Relaxed structures from a DFT study of cyclo[CCCH2CH2CCH(O)CH2CH2] adsorbed on Ir(211)

They can include metastable forms and reference structures, such as a clean host or a free molecule. Learned potentials proposed many of the starting structures, and made any amorphous part.

A slab (C8H9Ir72O), relaxed in rev-vdW-DF2 with the first 36 atoms held:
90
Lattice="10.5678 0 0 -2.1136 10.3543 0 0 0 25" pbc="T T F"
Ir 9.511 0.863 6
Ir 7.397 2.589 6
Ir 5.284 4.314 6
Ir 3.17 6.04 6
Ir 1.057 7.766 6
Ir -1.057 9.492 6
Ir 3.523 0 6.788
Ir 1.409 1.726 6.788
Ir -0.705 3.451 6.788
Ir 7.75 5.177 6.788
Ir 5.636 6.903 6.788
Ir 3.523 8.629 6.788
Ir 5.988 0.863 7.575
Ir 3.875 2.589 7.575
Ir 1.761 4.314 7.575
Ir -0.352 6.04 7.575
Ir 8.102 7.766 7.575
Ir 5.988 9.492 7.575
Ir 0 0 8.363
Ir 8.454 1.726 8.363
Ir 6.341 3.451 8.363
Ir 4.227 5.177 8.363
Ir 2.114 6.903 8.363
Ir 0 8.629 8.363
Ir 2.466 0.863 9.151
Ir 0.352 2.589 9.151
Ir 8.806 4.314 9.151
Ir 6.693 6.04 9.151
Ir 4.579 7.766 9.151
Ir 2.466 9.492 9.151
Ir 7.045 0 9.938
Ir 4.932 1.726 9.938
Ir 2.818 3.451 9.938
Ir 0.705 5.177 9.938
Ir -1.409 6.903 9.938
Ir 7.045 8.629 9.938
Ir 9.498 0.854 10.709
Ir 7.381 2.576 10.717
Ir 5.278 4.294 10.724
Ir 3.162 6.014 10.71
Ir 1.053 7.738 10.703
Ir -1.067 9.477 10.715
Ir 1.392 1.695 11.473
Ir 9.852 3.439 11.453
Ir 7.732 5.159 11.456
Ir 5.624 6.874 11.454
Ir 3.508 8.607 11.453
Ir 1.374 10.332 11.471
Ir 8.097 7.774 12.247
Ir 6.01 9.511 12.249
Ir 5.986 0.881 12.253
Ir 3.866 2.583 12.286
Ir 1.794 4.298 12.283
Ir -0.353 6.049 12.259
Ir 8.463 1.729 13.124
Ir 4.226 5.149 13.141
Ir 2.144 6.879 13.126
Ir 0.004 0.014 13.226
Ir 6.345 3.431 13.155
Ir 0.061 8.604 13.172
Ir 2.544 9.431 13.745
Ir 0.305 2.635 13.772
Ir 8.784 4.312 13.786
Ir 6.692 6.011 13.789
Ir 4.591 7.729 13.768
Ir 2.433 0.814 13.984
Ir 0.627 5.156 14.495
Ir 9.108 6.929 14.521
Ir 6.935 8.535 14.509
Ir 4.921 10.289 14.494
Ir 4.868 1.592 14.561
Ir 2.752 3.453 14.573
C -1.201 10.109 15.091
C -0.568 8.771 15.186
C 3.413 0.732 15.839
H 2.391 9.187 15.794
H -0.15 1.409 15.939
C 0.405 0.527 16.311
H 0.856 7.624 16.339
O 2.538 2.963 16.438
C 0.394 8.624 16.351
C 1.547 9.673 16.37
H 8.1 10.257 16.823
C 2.747 1.625 16.869
H -0.198 8.685 17.281
C 1.423 1.003 17.376
H 1.975 9.733 17.391
H 3.421 1.696 17.752
H 0.926 1.766 17.997
H 1.684 0.178 18.056

A slab (C8H9Ir72O), relaxed in rev-vdW-DF2 with the first 36 atoms held:
90
Lattice="10.5678 0 0 -2.1136 10.3543 0 0 0 25" pbc="T T F"
Ir 9.511 0.863 6
Ir 7.397 2.589 6
Ir 5.284 4.314 6
Ir 3.17 6.04 6
Ir 1.057 7.766 6
Ir -1.057 9.492 6
Ir 3.523 0 6.788
Ir 1.409 1.726 6.788
Ir -0.705 3.451 6.788
Ir 7.75 5.177 6.788
Ir 5.636 6.903 6.788
Ir 3.523 8.629 6.788
Ir 5.988 0.863 7.575
Ir 3.875 2.589 7.575
Ir 1.761 4.314 7.575
Ir -0.352 6.04 7.575
Ir 8.102 7.766 7.575
Ir 5.988 9.492 7.575
Ir 0 0 8.363
Ir 8.454 1.726 8.363
Ir 6.341 3.451 8.363
Ir 4.227 5.177 8.363
Ir 2.114 6.903 8.363
Ir 0 8.629 8.363
Ir 2.466 0.863 9.151
Ir 0.352 2.589 9.151
Ir 8.806 4.314 9.151
Ir 6.693 6.04 9.151
Ir 4.579 7.766 9.151
Ir 2.466 9.492 9.151
Ir 7.045 0 9.938
Ir 4.932 1.726 9.938
Ir 2.818 3.451 9.938
Ir 0.705 5.177 9.938
Ir -1.409 6.903 9.938
Ir 7.045 8.629 9.938
Ir 9.501 0.845 10.72
Ir 7.386 2.571 10.715
Ir 5.268 4.297 10.71
Ir 3.152 6.03 10.71
Ir 1.038 7.75 10.709
Ir -1.078 9.475 10.726
Ir 1.395 1.703 11.458
Ir 9.847 3.437 11.454
Ir 7.71 5.133 11.473
Ir 5.609 6.861 11.461
Ir 3.508 8.612 11.46
Ir 1.384 10.337 11.461
Ir 3.883 2.598 12.234
Ir 5.992 0.877 12.258
Ir 1.76 4.324 12.25
Ir -0.369 6.064 12.278
Ir 8.106 7.763 12.289
Ir 6.005 9.49 12.261
Ir 8.446 1.732 13.132
Ir 2.098 6.903 13.116
Ir -0.004 8.634 13.125
Ir 8.437 10.349 13.149
Ir 4.236 5.192 13.246
Ir 6.359 3.489 13.304
Ir 2.449 0.845 13.794
Ir 0.329 2.555 13.784
Ir 8.848 4.284 13.767
Ir 6.704 6.091 13.804
Ir 4.503 7.819 13.757
Ir 2.433 9.486 13.784
Ir 4.873 1.677 14.505
Ir 2.764 3.378 14.492
Ir 0.688 5.091 14.489
Ir 4.88 10.314 14.501
Ir -1.373 6.874 14.558
Ir 6.923 8.537 14.603
C 4.406 4.463 15.232
C 5.566 3.555 15.264
C 6.4 6.702 15.744
H 4.336 7.45 15.742
H 8.326 4.342 15.884
C 4.996 6.729 16.319
C 4.178 5.412 16.388
H 3.114 5.697 16.428
O 8.738 6.625 16.438
H 6.969 2.539 16.514
C 6.45 3.513 16.508
C 7.581 4.549 16.695
C 7.431 6.107 16.699
H 4.4 4.889 17.334
H 5.017 7.2 17.322
H 5.789 3.505 17.393
H 8.118 4.284 17.622
H 7.18 6.427 17.734

A slab (C8H9Ir72O), relaxed in rev-vdW-DF2 with the first 36 atoms held:
90
Lattice="10.5678 0 0 -2.1136 10.3543 0 0 0 25" pbc="T T F"
Ir 9.511 0.863 6
Ir 7.397 2.589 6
Ir 5.284 4.314 6
Ir 3.17 6.04 6
Ir 1.057 7.766 6
Ir -1.057 9.492 6
Ir 3.523 0 6.788
Ir 1.409 1.726 6.788
Ir -0.705 3.451 6.788
Ir 7.75 5.177 6.788
Ir 5.636 6.903 6.788
Ir 3.523 8.629 6.788
Ir 5.988 0.863 7.575
Ir 3.875 2.589 7.575
Ir 1.761 4.314 7.575
Ir -0.352 6.04 7.575
Ir 8.102 7.766 7.575
Ir 5.988 9.492 7.575
Ir 0 0 8.363
Ir 8.454 1.726 8.363
Ir 6.341 3.451 8.363
Ir 4.227 5.177 8.363
Ir 2.114 6.903 8.363
Ir 0 8.629 8.363
Ir 2.466 0.863 9.151
Ir 0.352 2.589 9.151
Ir 8.806 4.314 9.151
Ir 6.693 6.04 9.151
Ir 4.579 7.766 9.151
Ir 2.466 9.492 9.151
Ir 7.045 0 9.938
Ir 4.932 1.726 9.938
Ir 2.818 3.451 9.938
Ir 0.705 5.177 9.938
Ir -1.409 6.903 9.938
Ir 7.045 8.629 9.938
Ir 9.496 0.838 10.731
Ir 7.386 2.567 10.713
Ir 5.277 4.294 10.712
Ir 3.159 6.021 10.707
Ir 1.041 7.753 10.713
Ir -1.075 9.479 10.718
Ir 1.394 10.338 11.449
Ir 1.388 1.709 11.458
Ir 9.852 3.424 11.46
Ir 7.737 5.159 11.459
Ir 5.6 6.868 11.465
Ir 3.49 8.584 11.471
Ir 1.767 4.323 12.236
Ir 6.015 0.85 12.278
Ir 3.884 2.59 12.254
Ir -0.34 6.045 12.256
Ir 8.099 7.782 12.259
Ir 5.988 9.491 12.287
Ir 8.453 1.712 13.141
Ir 6.345 3.434 13.119
Ir 0.005 8.623 13.126
Ir 8.454 10.34 13.148
Ir 4.244 5.189 13.24
Ir 2.155 6.924 13.255
Ir 2.438 0.834 13.784
Ir 0.337 2.577 13.795
Ir 8.815 4.28 13.785
Ir 6.764 5.974 13.755
Ir 4.62 7.791 13.823
Ir 2.417 9.52 13.762
Ir 4.846 1.685 14.489
Ir 2.755 3.395 14.494
Ir 0.682 5.141 14.512
Ir 9.135 6.846 14.498
Ir 6.982 0.006 14.562
Ir 6.984 8.489 14.595
C 3.484 5.232 15.228
C 2.408 6.234 15.238
H 6.454 5.684 15.733
C 5.361 7.599 15.754
H 1.613 8.081 15.955
C 5.628 6.205 16.311
H 4.953 4.168 16.376
C 4.475 5.162 16.371
C 2.189 7.243 16.382
O 4.438 9.806 16.375
C 4.641 8.458 16.774
H 1.482 6.763 17.088
H 3.923 5.245 17.32
H 6.091 6.294 17.314
C 3.316 7.818 17.298
H 5.292 8.521 17.677
H 2.832 8.615 17.887
H 3.613 7.056 18.033

A slab (C8H9Ir72O), relaxed in rev-vdW-DF2 with the first 36 atoms held:
90
Lattice="10.5678 0 0 -2.1136 10.3543 0 0 0 25" pbc="T T F"
Ir 9.511 0.863 6
Ir 7.397 2.589 6
Ir 5.284 4.314 6
Ir 3.17 6.04 6
Ir 1.057 7.766 6
Ir -1.057 9.492 6
Ir 3.523 0 6.788
Ir 1.409 1.726 6.788
Ir -0.705 3.451 6.788
Ir 7.75 5.177 6.788
Ir 5.636 6.903 6.788
Ir 3.523 8.629 6.788
Ir 5.988 0.863 7.575
Ir 3.875 2.589 7.575
Ir 1.761 4.314 7.575
Ir -0.352 6.04 7.575
Ir 8.102 7.766 7.575
Ir 5.988 9.492 7.575
Ir 0 0 8.363
Ir 8.454 1.726 8.363
Ir 6.341 3.451 8.363
Ir 4.227 5.177 8.363
Ir 2.114 6.903 8.363
Ir 0 8.629 8.363
Ir 2.466 0.863 9.151
Ir 0.352 2.589 9.151
Ir 8.806 4.314 9.151
Ir 6.693 6.04 9.151
Ir 4.579 7.766 9.151
Ir 2.466 9.492 9.151
Ir 7.045 0 9.938
Ir 4.932 1.726 9.938
Ir 2.818 3.451 9.938
Ir 0.705 5.177 9.938
Ir -1.409 6.903 9.938
Ir 7.045 8.629 9.938
Ir 9.492 0.84 10.724
Ir 7.394 2.572 10.718
Ir 5.265 4.304 10.704
Ir 3.147 6.027 10.714
Ir 1.049 7.755 10.72
Ir -1.068 9.471 10.712
Ir 1.388 1.704 11.449
Ir 5.617 6.887 11.448
Ir 9.832 3.43 11.472
Ir 7.757 5.131 11.495
Ir 3.506 8.614 11.453
Ir 1.403 10.331 11.451
Ir 5.989 0.869 12.247
Ir 3.897 2.583 12.263
Ir 1.745 4.33 12.251
Ir -0.351 6.051 12.267
Ir 8.115 7.762 12.26
Ir 5.969 9.531 12.295
Ir 6.315 3.467 13.056
Ir 4.216 5.188 13.129
Ir 2.109 6.909 13.149
Ir -2.105 10.336 13.108
Ir -0.018 8.623 13.161
Ir 8.447 1.718 13.335
Ir 0.42 2.55 13.743
Ir 6.622 6.059 13.749
Ir 2.486 0.847 13.763
Ir 4.556 7.759 13.778
Ir 2.433 9.458 13.778
Ir 8.757 4.239 14.061
Ir 4.847 1.726 14.533
Ir 2.798 3.405 14.492
Ir 6.973 8.56 14.511
Ir 0.733 5.12 14.562
Ir 9.031 6.856 14.565
Ir 4.881 10.241 14.575
C 8.499 2.507 15.263
H 0.104 1.864 15.518
H 6.059 4.128 15.648
O 6.339 1.474 15.92
C 8.73 5.326 15.938
C -0.586 4.657 16.008
C 9.757 2.22 16.102
C 7.316 2.494 16.259
C 6.65 3.85 16.537
H 9.595 1.322 16.73
C -0.386 3.456 16.912
C 7.583 5.04 16.898
H 6.94 5.931 16.963
H 7.718 2.122 17.221
H 0.664 3.36 17.223
H 5.932 3.713 17.363
H 9.563 3.549 17.822
H 8.007 4.888 17.908

A slab (C8H9Ir72O), relaxed in rev-vdW-DF2 with the first 36 atoms held:
90
Lattice="10.5678 0 0 -2.1136 10.3543 0 0 0 25" pbc="T T F"
Ir 9.511 0.863 6
Ir 7.397 2.589 6
Ir 5.284 4.314 6
Ir 3.17 6.04 6
Ir 1.057 7.766 6
Ir -1.057 9.492 6
Ir 3.523 0 6.788
Ir 1.409 1.726 6.788
Ir -0.705 3.451 6.788
Ir 7.75 5.177 6.788
Ir 5.636 6.903 6.788
Ir 3.523 8.629 6.788
Ir 5.988 0.863 7.575
Ir 3.875 2.589 7.575
Ir 1.761 4.314 7.575
Ir -0.352 6.04 7.575
Ir 8.102 7.766 7.575
Ir 5.988 9.492 7.575
Ir 0 0 8.363
Ir 8.454 1.726 8.363
Ir 6.341 3.451 8.363
Ir 4.227 5.177 8.363
Ir 2.114 6.903 8.363
Ir 0 8.629 8.363
Ir 2.466 0.863 9.151
Ir 0.352 2.589 9.151
Ir 8.806 4.314 9.151
Ir 6.693 6.04 9.151
Ir 4.579 7.766 9.151
Ir 2.466 9.492 9.151
Ir 7.045 0 9.938
Ir 4.932 1.726 9.938
Ir 2.818 3.451 9.938
Ir 0.705 5.177 9.938
Ir -1.409 6.903 9.938
Ir 7.045 8.629 9.938
Ir 9.491 0.846 10.73
Ir 7.38 2.573 10.718
Ir 5.264 4.305 10.705
Ir 3.164 6.038 10.701
Ir 1.045 7.748 10.711
Ir -1.075 9.477 10.717
Ir 7.731 5.161 11.444
Ir 1.378 1.697 11.466
Ir 9.848 3.418 11.452
Ir 5.618 6.884 11.457
Ir 3.508 8.612 11.456
Ir 1.399 10.331 11.452
Ir -0.355 6.054 12.245
Ir 6.024 0.86 12.272
Ir 3.889 2.592 12.251
Ir 1.758 4.309 12.255
Ir 8.099 7.82 12.289
Ir 5.997 9.481 12.293
Ir 6.335 3.471 13.123
Ir 4.217 5.177 13.135
Ir 2.112 6.906 13.142
Ir -0.001 8.638 13.121
Ir 8.417 1.736 13.246
Ir 8.453 10.332 13.308
Ir 2.517 0.841 13.775
Ir 8.78 4.359 13.755
Ir 6.681 6.01 13.762
Ir 4.536 7.73 13.767
Ir 2.433 9.474 13.779
Ir 0.38 2.618 13.911
Ir 4.872 1.677 14.495
Ir 2.803 3.393 14.501
Ir 0.657 5.158 14.501
Ir 9.135 6.825 14.49
Ir 6.948 8.478 14.575
Ir 4.859 10.257 14.608
C 9.334 1.874 15.091
C 10.36 0.903 15.15
H 8.288 3.539 16.011
H -1.136 9.824 16.21
C 7.692 0.278 16.335
C 8.703 2.551 16.292
C 0.403 0.379 16.437
O 6.871 8.532 16.521
H 6.582 2.112 16.563
H 1.137 1.117 16.807
C 7.548 1.679 16.877
H 9.486 2.749 17.042
C 6.526 9.753 17.125
C 9.96 0.089 17.57
H 7.579 1.699 17.982
H 9.72 0.998 18.139
H 5.973 9.511 18.065
H 8.328 9.752 18.278
